Relaxed surfaces of LiCsSn2 (P63/mmc)

Miller indices refer to the conventional cell with roughly a = 9.4 Å, c = 15.4 Å. A slab's termination, or an adsorbate's site, needn't be the most stable one. Unless it was free, the lattice is the bulk crystal's, which may come from another functional.

A (11-26) slab (40 Cs, 40 Li and 80 Sn atoms), relaxed in r2SCAN+rVV10 with the first 76 atoms held:
160
Lattice="16.2787 0 0 0 32.2044 0 0 0 30.0037" pbc="T T F"
Sn 12.577 14.962 12.445
Sn 11.841 31.065 12.445
Li 4.07 1.702 12.731
Li 12.209 1.702 12.731
Li 2.713 9.753 12.731
Cs 11.06 9.753 12.731
Li 4.07 17.804 12.731
Li 12.209 17.804 12.731
Li 5.426 25.856 12.731
Cs 13.358 25.856 12.731
Sn 12.577 4.544 13.018
Sn 11.841 20.646 13.018
Sn 9.99 13.655 13.166
Sn 5.426 15.358 13.161
Sn 14.428 29.757 13.166
Sn 2.713 31.46 13.161
Sn 9.99 3.237 13.74
Sn 14.428 19.339 13.74
Cs 14.819 7.853 13.78
Cs 9.599 23.956 13.78
Cs 0 15.747 13.867
Li 8.139 15.747 13.867
Li 0 31.849 13.867
Cs 8.139 31.849 13.867
Cs 6.679 7.539 13.953
Sn 1.851 12.156 13.993
Cs 1.46 23.641 13.953
Sn 6.289 28.258 13.993
Sn 13.566 0.035 14.573
Sn 1.851 1.738 14.567
Sn 10.852 16.137 14.573
Sn 6.289 17.84 14.567
Sn 4.438 10.848 14.715
Sn 3.702 26.95 14.715
Cs 2.92 5.639 15.002
Li 10.852 5.639 15.002
Li 4.07 13.69 15.002
Li 12.209 13.69 15.002
Cs 5.219 21.741 15.002
Li 13.566 21.741 15.002
Li 4.07 29.792 15.002
Li 12.209 29.792 15.002
Sn 4.438 0.43 15.289
Sn 3.702 16.532 15.289
Sn 1.851 9.541 15.437
Sn 13.566 11.243 15.431
Sn 6.289 25.643 15.437
Sn 10.852 27.346 15.431
Sn 6.289 15.224 16.01
Sn 1.851 31.327 16.01
Cs 6.679 3.739 16.05
Li 0 11.633 16.137
Cs 8.139 11.633 16.137
Cs 1.46 19.841 16.05
Cs 0 27.735 16.137
Li 8.139 27.735 16.137
Cs 14.819 3.425 16.224
Cs 9.599 19.527 16.224
Sn 9.99 8.042 16.264
Sn 14.428 24.144 16.264
Sn 2.713 12.023 16.843
Sn 14.428 13.725 16.838
Sn 5.426 28.125 16.843
Sn 9.99 29.828 16.838
Sn 12.577 6.734 16.986
Sn 11.841 22.836 16.986
Li 2.713 1.525 17.272
Cs 11.06 1.525 17.272
Li 4.07 9.576 17.272
Li 12.209 9.576 17.272
Li 5.426 17.627 17.272
Cs 13.358 17.627 17.272
Li 4.07 25.678 17.272
Li 12.209 25.678 17.272
Sn 11.841 12.418 17.559
Sn 12.577 28.52 17.559
Li 5.335 1.67 8.181
Sn 3.131 7.819 8.386
Sn 5.159 23.87 8.449
Li 0.485 8.159 8.877
Li 7.806 24.205 9.003
Sn 6.219 3.99 9.217
Cs 7.812 7.209 9.241
Sn 2.035 20.011 9.249
Cs 0.333 23.195 9.224
Cs 6.866 16.151 9.69
Cs 1.252 32.166 9.721
Sn 2.125 10.182 9.909
Sn 6.15 26.273 9.925
Sn 3.612 2.821 10.069
Li 3.933 5.732 10.152
Sn 4.537 18.978 10.218
Li 4.175 21.839 10.294
Li 13.554 29.956 10.516
Cs 2.735 13.998 10.716
Cs 5.317 29.951 10.74
Sn 6.241 1.475 10.818
Sn 11.003 3.416 10.809
Sn 4.498 8.69 10.789
Sn 13.474 19.6 10.817
Sn 3.716 24.824 10.76
Sn 1.929 17.678 10.931
Sn 1.835 7.436 11.22
Sn 6.357 23.551 11.307
Li 8.264 3.56 11.412
Cs 16.216 3.799 11.479
Cs 8.23 19.788 11.522
Li 16.259 19.762 11.474
Sn 14.382 0.182 11.716
Sn 10.062 16.185 11.661
Cs 9.312 27.944 11.763
Cs 1.587 28.019 11.807
Cs 6.529 12.01 11.87
Cs 15.035 11.965 11.904
Sn 5.443 4.055 12.05
Sn 10.052 5.839 12.227
Sn 2.718 20.257 12.231
Sn 14.401 21.984 12.296
Sn 9.967 5.425 17.72
Sn 5.341 7.114 17.656
Sn 14.443 21.573 17.76
Sn 2.785 23.267 17.81
Cs 9.531 15.332 18.028
Cs 14.965 31.573 18.101
Cs 1.607 15.446 18.187
Sn 14.367 11.183 18.332
Sn 6.371 20.08 18.27
Sn 10.017 27.17 18.274
Cs 6.485 31.659 18.256
Sn 1.692 3.851 18.408
Cs 0.016 7.54 18.506
Li 8.05 7.453 18.46
Li -0.001 23.696 18.491
Cs 8.1 23.517 18.605
Sn 10.768 8.03 19.118
Sn 6.229 9.599 19.116
Sn 13.581 24.173 19.14
Sn 1.887 25.754 19.203
Cs 5.512 13.426 19.262
Cs 2.68 29.648 19.286
Sn 4.151 2.532 19.475
Li 10.853 29.513 19.497
Li 12.044 5.693 19.58
Li 12.349 21.811 19.604
Li 4.01 5.41 19.65
Sn 7.133 17.681 19.739
Sn 4.209 18.593 19.663
Sn 3.657 8.29 19.809
Li 4.19 21.464 19.789
Sn 1.366 1.327 19.896
Sn 4.467 24.38 19.943
Cs 1.313 11.134 20.311
Cs 6.788 27.248 20.265
Sn 6.193 7.071 20.601
Sn 1.833 23.009 20.564
Sn 6.406 20.216 21.163
Sn 2.03 3.925 21.262
Li 2.603 25.253 21.86
Li 3.265 1.617 21.951
Li 5.5 17.801 22.01

A (10-15) slab (32 Cs, 32 Li and 64 Sn atoms), relaxed in r2SCAN+rVV10 with the first 79 atoms held:
128
Lattice="9.3985 0 0 4.6992 43.5701 0 0 0 32.331" pbc="T T F"
Sn 4.699 17.94 12.524
Sn 4.699 0.533 12.577
Sn 6.193 36.437 12.905
Sn 12.604 36.437 12.905
Sn 7.905 14.309 13.037
Sn 10.892 14.309 13.037
Cs 9.398 6.896 13.445
Li 4.699 6.702 13.519
Sn 4.699 43.471 13.694
Li 2.35 16.961 13.762
Li 7.049 16.961 13.762
Sn 4.699 34.021 13.829
Li 4.699 38.746 13.762
Cs 9.398 38.746 13.762
Li 9.398 27.22 14.004
Cs 4.699 27.027 14.078
Sn 3.206 19.614 14.486
Sn 6.193 19.614 14.486
Sn 6.193 41.055 14.618
Sn 12.604 41.055 14.618
Sn 9.398 33.39 14.946
Cs 2.529 2.804 15.01
Cs 6.869 2.804 15.01
Sn 4.699 9.122 15.02
Sn 9.398 15.982 14.999
Cs 4.699 13.16 15.215
Li 9.398 13.16 15.215
Li 7.049 34.945 15.215
Li 11.748 34.945 15.215
Sn 9.398 10.338 15.431
Sn 4.699 17.198 15.41
Cs 6.869 23.516 15.42
Cs 11.928 23.516 15.42
Sn 4.699 36.5 15.484
Sn 7.905 28.835 15.812
Sn 10.892 28.835 15.812
Sn 3.206 6.706 15.944
Sn 6.193 6.706 15.944
Li 4.699 42.67 16.426
Cs 9.398 42.863 16.352
Sn 9.398 35.869 16.601
Li 2.35 9.359 16.668
Li 7.049 9.359 16.668
Sn 9.398 26.419 16.736
Cs 4.699 31.144 16.668
Li 9.398 31.144 16.668
Li 4.699 19.618 16.911
Cs 9.398 19.424 16.985
Sn 1.494 12.011 17.393
Sn 7.905 12.011 17.393
Sn 7.905 33.453 17.525
Sn 10.892 33.453 17.525
Sn 9.398 1.52 17.927
Sn 4.699 8.38 17.906
Sn 4.699 25.787 17.853
Cs 6.869 38.772 17.917
Cs 11.928 38.772 17.917
Li 4.699 5.557 18.122
Cs 9.398 5.557 18.122
Li 7.049 27.342 18.122
Li 11.748 27.342 18.122
Sn 4.699 2.735 18.338
Sn 9.398 9.595 18.317
Cs 2.17 15.913 18.327
Cs 7.228 15.913 18.327
Sn 9.398 28.898 18.391
Sn 3.206 21.232 18.719
Sn 6.193 21.232 18.719
Sn 6.193 42.674 18.851
Sn 12.604 42.674 18.851
Li 9.398 35.067 19.333
Cs 4.699 35.261 19.259
Sn 4.699 28.266 19.508
Li 2.35 1.756 19.575
Li 7.049 1.756 19.575
Sn 4.699 18.816 19.643
Li 4.699 23.541 19.575
Cs 9.398 23.541 19.575
Cs 4.699 11.822 19.892
Li 9.383 42.386 8.352
Sn 5.085 5.236 9.077
Li 2.796 6.702 9.206
Sn 3.185 0.467 10.045
Sn 6.186 0.473 10.034
Cs 9.375 2.518 10.486
Li 4.675 2.868 10.742
Sn 4.898 7.684 10.799
Sn 9.391 41.6 11.015
Li 4.699 34.878 11.164
Sn 3.227 5.244 11.572
Sn 6.23 5.213 11.72
Sn 9.402 16.63 12.032
Sn 4.698 40.971 12.008
Cs 2.417 10.585 12.29
Cs 7.065 10.619 12.295
Li 4.697 20.628 12.319
Li 7.037 42.541 12.317
Li 11.759 42.541 12.305
Sn 3.24 4.415 20.372
Sn 6.16 4.413 20.372
Sn 3.215 25.82 20.439
Sn 6.179 25.822 20.442
Cs 7.209 31.321 20.503
Cs 11.589 31.321 20.503
Sn 9.399 0.712 20.817
Cs 2.423 8.106 20.836
Cs 6.97 8.107 20.832
Li 4.699 41.347 20.945
Sn 9.398 37.266 21.047
Cs 9.397 41.118 21.018
Li 2.639 19.955 21.169
Sn 4.699 2.037 21.268
Sn 4.951 21.306 21.342
Sn 4.7 38.511 21.353
Cs 9.397 27.279 21.877
Sn 7.915 34.814 21.862
Sn 10.879 34.812 21.863
Li 4.694 27.461 22.184
Cs 9.4 4.069 22.309
Li 7.099 37.59 22.767
Li 11.699 37.588 22.764
Sn 6.197 40.343 23.163
Sn 12.597 40.341 23.161
Cs 2.342 0.253 23.68
Cs 7.056 0.252 23.678
Sn 9.399 36.276 23.956
Cs 4.698 34.578 24.194
Sn 4.699 38.224 24.406

A (11-23) slab (24 Cs, 24 Li and 48 Sn atoms), relaxed in r2SCAN+rVV10 with the first 48 atoms held:
96
Lattice="16.2787 0 0 8.1393 20.9972 0 0 0 29.8957" pbc="T T F"
Li 4.07 4.188 12.543
Li 12.209 4.188 12.543
Cs 8.139 14.687 12.543
Li 16.279 14.687 12.543
Sn 14.428 16.893 12.527
Sn 18.129 12.48 12.56
Sn 9.99 5.967 12.999
Sn 18.992 15.285 13.085
Sn 11.841 1.407 13.194
Cs 9.599 19.268 13.281
Li 10.852 8.649 13.414
Cs 19.199 8.649 13.414
Cs 17.739 19.027 13.547
Sn 11.841 15.891 13.634
Sn 2.713 2.013 13.743
Sn 9.99 11.331 13.828
Sn 14.428 0.404 14.301
Cs 8.139 2.611 14.284
Li 16.279 2.611 14.284
Sn 18.129 4.817 14.268
Li 12.209 13.109 14.284
Li 20.348 13.109 14.284
Sn 14.428 14.888 14.741
Sn 13.566 3.208 14.826
Sn 12.577 10.328 14.935
Cs 6.679 7.192 15.022
Li 13.566 17.57 15.155
Cs 21.498 17.57 15.155
Cs 14.819 6.951 15.288
Sn 4.438 3.814 15.375
Sn 5.426 10.934 15.484
Sn 14.428 20.252 15.57
Li 4.07 1.033 16.026
Li 12.209 1.033 16.026
Sn 9.99 9.325 16.042
Li 8.139 11.532 16.026
Cs 16.279 11.532 16.026
Sn 6.289 13.738 16.009
Sn 1.851 2.812 16.482
Sn 10.852 12.129 16.567
Sn 11.841 19.249 16.676
Cs 17.739 16.113 16.763
Li 2.713 5.494 16.896
Cs 11.06 5.494 16.896
Cs 9.599 15.872 17.029
Sn 19.98 12.736 17.116
Sn 18.992 19.855 17.226
Sn 18.129 8.176 17.311
Li 4.878 4.114 7.766
Sn 6 6.364 8.718
Li 11.805 7.198 9.029
Sn 3.353 5.44 9.755
Cs 1.604 2.122 10.143
Sn 18.171 14.25 10.248
Sn 10.784 5.015 10.3
Sn 5.821 3.73 10.368
Li 8.032 5.598 10.652
Sn 9.859 7.909 10.813
Cs 16.011 5.724 11.079
Cs 14.178 10.734 11.398
Sn 20.748 13.693 11.413
Sn 5.396 6.46 11.527
Cs 6.791 10.263 11.569
Li 21.643 20.782 11.699
Sn 12.534 6.98 11.812
Sn 13.442 14.268 11.875
Cs 13.66 20.848 11.914
Sn 14.417 2.385 12.066
Cs 8.213 20.691 17.508
Sn 10.099 1.669 17.791
Li 12.162 9.762 17.802
Li 4.164 9.983 17.824
Li 16.192 20.401 17.842
Sn 14.321 18.225 17.858
Sn 6.26 11.95 18.29
Cs 13.696 14.093 18.351
Sn 13.467 20.97 18.402
Cs 6.724 3.499 18.539
Sn 4.404 7.109 18.503
Cs 14.957 4.03 18.562
Sn 12.681 0.622 18.858
Sn 13.485 7.508 18.933
Cs 7.851 8.591 19.215
Sn 18.012 6.194 19.523
Li 20.216 19.004 19.657
Li 16.087 8.352 19.8
Cs 2.996 2.573 20.042
Sn 18.881 9.078 20.004
Sn 13.917 10.302 19.972
Sn 18.11 20.719 20.001
Cs 9.701 12.153 20.19
Li 11.022 2.359 20.404
Sn 11.433 8.87 20.607
Li 12.093 6.226 21.103
Li 3.75 6.987 21.269
Sn 14.014 8.113 21.884

A (21-33) slab (32 Cs, 32 Li and 64 Sn atoms), relaxed in r2SCAN+rVV10 with the first 55 atoms held:
128
Lattice="18.1788 0 0 -2.4295 24.7471 0 0 0 29.7968" pbc="T T F"
Cs 15.528 8.527 12.432
Sn -0.362 11.89 12.478
Sn -1.247 20.159 12.601
Li 14.22 21.028 12.566
Sn 10.2 4.571 12.816
Sn 11.508 20.194 12.812
Sn 13.053 3.716 12.935
Cs 6.438 3.377 13.28
Sn -2.019 22.92 13.442
Cs 5.131 15.469 13.482
Sn 7.07 22.193 13.562
Cs 1.801 1.961 13.669
Li 10.89 1.961 13.669
Li 0.586 14.335 13.669
Li 9.675 14.335 13.669
Sn 12.281 6.477 13.776
Sn 3.191 5.75 13.896
Cs 14.22 13.201 13.856
Cs 15.342 0.546 14.058
Sn 8.728 0.207 14.403
Sn 7.843 8.476 14.526
Sn 9.151 24.099 14.521
Sn 2.419 8.511 14.737
Li 5.131 7.642 14.771
Sn 1.534 16.78 14.86
Cs 3.823 20.143 14.906
Li 0.586 6.304 14.992
Li 9.675 6.304 14.992
Sn -1.319 15.933 15.021
Li -0.629 18.678 14.992
Cs 8.461 18.678 14.992
Sn 0.062 21.422 14.962
Cs 13.098 17.212 15.078
Sn 15.388 20.575 15.124
Sn 16.932 4.097 15.247
Li 14.22 4.965 15.212
Sn 11.508 4.132 15.458
Sn 7.77 13.256 15.462
Sn 10.623 12.401 15.581
Cs 4.009 12.062 15.926
Sn 16.16 6.858 16.088
Cs 2.701 24.154 16.128
Sn 7.07 6.131 16.208
Cs -0.629 10.646 16.315
Li 8.461 10.646 16.315
Li -1.843 23.02 16.315
Li 7.246 23.02 16.315
Sn 9.851 15.162 16.422
Sn 0.762 14.435 16.542
Cs 11.791 21.886 16.502
Cs 12.913 9.231 16.704
Sn 6.298 8.892 17.049
Sn 9.151 8.037 17.167
Sn 5.413 17.161 17.172
Sn -0.011 17.196 17.383
Li 2.925 21.977 8.089
Cs 7.379 22.68 8.655
Cs -1.68 20.589 8.895
Sn 9.74 15.946 9.115
Li 11.392 13.811 9.153
Sn 3.866 24.297 9.3
Sn 1.026 23.407 9.478
Li 4.073 1.658 9.783
Sn 1.135 11.597 9.762
Li 16.692 12.282 9.918
Cs 8.599 2.531 9.967
Sn 10.363 20.724 10.012
Cs 15.618 24.502 10.089
Cs 13.214 1.126 10.203
Sn 13.081 19.813 10.247
Sn 0.189 14.302 10.701
Sn 9.127 13.484 10.754
Cs 6.976 19.299 10.822
Sn 3.208 21.765 10.845
Li 10.943 17.956 10.894
Li 3.085 5.346 11.094
Sn 12.367 22.551 11.1
Cs 7.395 6.837 11.199
Cs 1.58 17.862 11.308
Cs 15.211 16.717 11.477
Cs 16.628 4.689 11.636
Sn 11.512 15.192 11.574
Sn 8.702 16.154 11.803
Sn 2.401 24.519 11.847
Sn 7.816 24.528 11.858
Sn 2.398 12.917 12.001
Sn 3.945 8.051 12.143
Li 5.129 23.662 12.053
Li 1.809 10.022 12.151
Li 0.605 22.3 12.243
Sn 1.141 7.232 12.312
Cs 6.049 11.37 12.268
Li 9.707 22.358 12.3
Cs 10.583 10.23 12.572
Cs 8.712 2.613 17.475
Li 2.692 16.297 17.476
Sn 1.5 0.604 17.728
Li 17.485 2.674 17.701
Sn -0.085 5.436 17.706
Li 11.819 13.486 17.748
Li 7.259 14.965 17.668
Li 16.429 14.985 17.733
Sn 15.312 4.62 17.782
Sn 14.404 24.536 17.835
Cs 13.061 1.443 17.911
Cs 3.483 6.002 17.883
Sn 14.566 12.801 17.866
Sn 9.097 12.745 18.107
Sn 5.282 22.134 18.059
Sn 8.19 21.246 18.227
Sn 13.682 15.525 18.441
Sn 4.679 14.775 18.795
Cs 1.721 20.522 18.81
Li 7.349 7.177 18.922
Cs 15.371 18.999 18.991
Li 6.038 19.5 19.048
Sn 7.421 24.028 18.997
Sn -1.753 22.919 19.294
Sn 6.768 16.786 19.746
Sn 3.895 17.565 19.673
Sn -0.099 1.123 20.169
Sn 13.09 12.889 20.307
Li 2.403 0.019 20.427
Sn 15.382 14.567 20.541
Cs 10.304 15.761 20.562
Li 14.088 23.671 20.603
Sn 6.612 21.856 20.707
Li 4.833 15.614 21.418

A (21-33) slab (32 Cs, 32 Li and 64 Sn atoms), relaxed in r2SCAN+rVV10 with the first 55 atoms held:
128
Lattice="18.1788 0 0 -2.4295 24.7471 0 0 0 29.7968" pbc="T T F"
Cs 15.528 8.527 12.432
Sn -0.362 11.89 12.478
Sn -1.247 20.159 12.601
Li 14.22 21.028 12.566
Sn 10.2 4.571 12.816
Sn 11.508 20.194 12.812
Sn 13.053 3.716 12.935
Cs 6.438 3.377 13.28
Sn -2.019 22.92 13.442
Cs 5.131 15.469 13.482
Sn 7.07 22.193 13.562
Cs 1.801 1.961 13.669
Li 10.89 1.961 13.669
Li 0.586 14.335 13.669
Li 9.675 14.335 13.669
Sn 12.281 6.477 13.776
Sn 3.191 5.75 13.896
Cs 14.22 13.201 13.856
Cs 15.342 0.546 14.058
Sn 8.728 0.207 14.403
Sn 7.843 8.476 14.526
Sn 9.151 24.099 14.521
Sn 2.419 8.511 14.737
Li 5.131 7.642 14.771
Sn 1.534 16.78 14.86
Cs 3.823 20.143 14.906
Li 0.586 6.304 14.992
Li 9.675 6.304 14.992
Sn -1.319 15.933 15.021
Li -0.629 18.678 14.992
Cs 8.461 18.678 14.992
Sn 0.062 21.422 14.962
Cs 13.098 17.212 15.078
Sn 15.388 20.575 15.124
Sn 16.932 4.097 15.247
Li 14.22 4.965 15.212
Sn 11.508 4.132 15.458
Sn 7.77 13.256 15.462
Sn 10.623 12.401 15.581
Cs 4.009 12.062 15.926
Sn 16.16 6.858 16.088
Cs 2.701 24.154 16.128
Sn 7.07 6.131 16.208
Cs -0.629 10.646 16.315
Li 8.461 10.646 16.315
Li -1.843 23.02 16.315
Li 7.246 23.02 16.315
Sn 9.851 15.162 16.422
Sn 0.762 14.435 16.542
Cs 11.791 21.886 16.502
Cs 12.913 9.231 16.704
Sn 6.298 8.892 17.049
Sn 9.151 8.037 17.167
Sn 5.413 17.161 17.172
Sn -0.011 17.196 17.383
Li 2.946 21.91 8.126
Cs 7.377 22.685 8.636
Cs -1.624 20.537 8.882
Li 11.38 13.824 9.15
Sn 9.736 15.969 9.124
Sn 3.873 24.272 9.318
Sn 1.043 23.393 9.496
Li 4.101 1.634 9.775
Sn 1.134 11.602 9.761
Li 16.688 12.28 9.919
Cs 8.602 2.521 9.961
Sn 10.361 20.733 10.017
Cs 15.603 24.446 10.059
Cs 13.216 1.14 10.184
Sn 13.088 19.848 10.237
Sn 0.186 14.303 10.703
Sn 9.114 13.507 10.754
Cs 6.963 19.287 10.77
Li 10.955 17.965 10.891
Sn 3.209 21.765 10.888
Li 3.096 5.374 11.094
Sn 12.353 22.567 11.126
Cs 7.394 6.839 11.199
Cs 1.589 17.859 11.3
Cs 15.206 16.722 11.474
Cs 16.627 4.683 11.631
Sn 11.511 15.197 11.576
Sn 8.708 16.175 11.819
Sn 2.401 24.537 11.864
Sn 7.827 24.519 11.87
Sn 2.398 12.919 12.002
Sn 3.946 8.057 12.148
Li 1.807 10.025 12.147
Li 5.122 23.66 12.063
Sn 1.141 7.234 12.314
Cs 6.05 11.378 12.263
Li 0.607 22.309 12.255
Li 9.704 22.345 12.309
Cs 10.574 10.246 12.566
Cs 8.726 2.615 17.483
Li 2.685 16.318 17.471
Sn 1.495 0.595 17.75
Li 17.488 2.674 17.699
Sn -0.081 5.435 17.703
Li 7.257 14.967 17.666
Li 16.425 14.982 17.731
Sn 15.317 4.625 17.786
Sn 14.571 12.792 17.837
Li 11.818 13.475 17.761
Sn 14.397 24.532 17.828
Cs 13.09 1.466 17.891
Cs 3.48 6.042 17.893
Sn 9.088 12.75 18.104
Sn 5.283 22.118 18.068
Sn 8.17 21.238 18.238
Sn 13.681 15.507 18.45
Sn 4.665 14.794 18.798
Cs 1.682 20.515 18.792
Li 7.35 7.173 18.919
Cs 15.353 18.969 18.99
Sn 7.485 23.999 19.027
Li 6.013 19.491 19.063
Sn -1.779 22.905 19.3
Sn 6.77 16.805 19.749
Sn 3.892 17.575 19.684
Sn 18.051 1.116 20.174
Sn 13.112 12.875 20.294
Li 2.361 0.001 20.461
Sn 15.433 14.514 20.505
Cs 10.308 15.706 20.563
Li 14.063 23.661 20.599
Sn 6.52 21.899 20.734
Li 4.84 15.63 21.427

A (21-30) slab (32 Cs, 32 Li and 64 Sn atoms), relaxed in r2SCAN+rVV10 with the first 74 atoms held:
128
Lattice="15.5607 0 0 0 24.8661 0 0 0 31.7619" pbc="T T F"
Sn 1.624 2.423 12.526
Sn 6.156 2.423 12.526
Cs 3.89 23.91 12.488
Cs 0 8.881 12.805
Cs 7.78 8.881 12.805
Li 0 21.314 12.805
Li 7.78 21.314 12.805
Sn 9.405 15.338 13.083
Sn 13.937 15.338 13.083
Cs 11.671 18.717 13.122
Sn 9.405 23.654 13.226
Sn 13.937 23.654 13.226
Cs 11.671 6.013 13.356
Sn 1.624 5.246 13.504
Sn 6.156 5.246 13.504
Cs 3.89 15.85 13.673
Li 3.89 3.552 13.83
Sn 8.587 3.552 13.83
Sn 14.754 3.552 13.83
Li 0 0.888 14.343
Li 7.78 0.888 14.343
Li 0 13.321 14.343
Li 7.78 13.321 14.343
Sn 0.806 23.09 14.855
Sn 6.974 23.09 14.855
Li 11.671 23.09 14.855
Cs 11.671 10.793 15.012
Sn 9.405 21.396 15.181
Sn 13.937 21.396 15.181
Cs 3.89 20.629 15.329
Sn 1.624 2.988 15.46
Sn 6.156 2.988 15.46
Cs 3.89 7.925 15.564
Sn 1.624 11.304 15.603
Sn 6.156 11.304 15.603
Li 0 5.328 15.881
Li 7.78 5.328 15.881
Cs 0 17.761 15.881
Cs 7.78 17.761 15.881
Cs 11.671 2.732 16.198
Sn 9.405 24.219 16.159
Sn 13.937 24.219 16.159
Sn 9.405 7.669 16.302
Sn 13.937 7.669 16.302
Cs 11.671 14.894 16.433
Sn 1.624 14.127 16.58
Sn 6.156 14.127 16.58
Cs 3.89 24.73 16.75
Li 3.89 12.433 16.906
Sn 8.587 12.433 16.906
Sn 14.754 12.433 16.906
Li 0 9.769 17.419
Li 7.78 9.769 17.419
Li 0 22.202 17.419
Li 7.78 22.202 17.419
Sn 0.806 7.105 17.932
Sn 6.974 7.105 17.932
Li 11.671 7.105 17.932
Cs 11.671 19.673 18.089
Sn 9.405 5.411 18.258
Sn 13.937 5.411 18.258
Cs 3.89 4.644 18.405
Sn 1.624 11.869 18.536
Sn 6.156 11.869 18.536
Cs 3.89 16.806 18.64
Sn 1.624 20.185 18.679
Sn 6.156 20.185 18.679
Cs 0 1.776 18.957
Cs 7.78 1.776 18.957
Li 0 14.209 18.957
Li 7.78 14.209 18.957
Sn 9.405 8.234 19.236
Sn 13.937 8.234 19.236
Cs 11.671 11.613 19.274
Li 7.601 20.541 8.22
Cs 11.743 17.244 9.023
Cs 3.728 15.569 9.33
Sn 6.197 18.487 9.347
Sn 1.41 18.602 9.292
Sn 9.292 14.529 10.129
Sn 14.094 14.533 10.131
Cs 0.278 24.766 10.097
Sn 1.499 21.297 10.377
Sn 6.2 21.335 10.425
Li 3.819 19.649 10.553
Cs 11.614 21.976 10.627
Sn 8.66 19.563 10.659
Sn 14.652 19.608 10.731
Li 7.837 16.806 11.121
Li 15.533 16.858 11.171
Li 7.58 4.346 11.316
Li 11.681 14.041 11.719
Sn 0.871 14.168 11.816
Sn 6.919 14.16 11.781
Sn 9.307 12.438 12.147
Sn 14.047 12.436 12.145
Sn 6.205 18.987 12.243
Cs 11.624 1.636 12.301
Sn 1.577 18.986 12.314
Cs 3.895 11.93 12.585
Cs 11.685 23.562 19.113
Cs 3.828 9.022 19.456
Sn 9.411 16.516 19.575
Sn 1.572 23.035 19.643
Sn 6.202 23.05 19.633
Sn 13.932 16.496 19.655
Sn 8.623 21.271 19.983
Sn 14.722 21.254 20.013
Li 3.899 21.457 20.034
Li 15.389 6.286 20.442
Li 7.777 18.558 20.638
Li 0.032 18.588 20.702
Cs 3.842 13.45 21.112
Sn 6.849 15.886 21.065
Sn 0.898 15.9 21.167
Sn 14.019 14.134 21.409
Li 11.588 15.786 21.438
Sn 9.224 14.201 21.468
Cs 8.004 10.706 21.633
Sn 1.654 20.75 21.609
Sn 6.165 20.758 21.603
Li 0.131 22.973 22.02
Li 7.651 22.996 21.99
Cs 11.526 19.765 22.399
Sn 9.115 16.878 22.604
Sn 14.037 16.956 22.572
Cs 3.988 17.97 22.899
Li 15.461 14.871 23.605
